Relaxed crystal structures

Cu2Si2O5 (P-1), relaxed in r2SCAN:
{"group": "P-1", "cell": {"a": 6.763, "b": 8.428, "c": 4.867, "alpha": 86.44, "beta": 92, "gamma": 105.65}, "sites": [["Cu", "2i", 0.345, 0.3347, 0.2403], ["Cu", "2i", 0.2783, 0.4857, 0.7554], ["Si", "2i", 0.9375, 0.1691, 0.9307], ["Si", "2i", 0.6693, 0.1689, 0.4183], ["O", "1a", 0, 0, 0], ["O", "1f", 0.5, 0, 0.5], ["O", "2i", 0.736, 0.1653, 0.1032], ["O", "2i", 0.8744, 0.1838, 0.6082], ["O", "2i", 0.1276, 0.3257, 0.9979], ["O", "2i", 0.5774, 0.3269, 0.4485]]}

CsCu2AsO4 (I4/mcm), relaxed in r2SCAN:
{"group": "I4/mcm", "cell": {"a": 7.759, "c": 11.089}, "sites": [["Cs", "4a", 0, 0, 0.25], ["As", "4b", 0, 0.5, 0.25], ["Cu", "8h", 0.1177, 0.6177, 0], ["O", "16l", 0.1281, 0.6281, 0.164]]}

CsCu2AsO4 (I41/amd), no spin, relaxed in r2SCAN:
{"group": "I4_1/amd", "origin": 2, "cell": {"a": 5.656, "c": 22.059}, "sites": [["Cs", "4a", 0, 0.75, 0.125], ["Cu", "8d", 0, 0, 0.5], ["As", "4b", 0, 0.25, 0.375], ["O", "16h", 0, 0.0009, 0.4176]]}

CuAlO2 (P42/mmc), relaxed in r2SCAN:
{"group": "P4_2/mmc", "cell": {"a": 3.003, "c": 11.06}, "sites": [["Al", "2e", 0, 0, 0.25], ["Cu", "2c", 0, 0.5, 0], ["O", "4i", 0, 0.5, 0.1658]]}
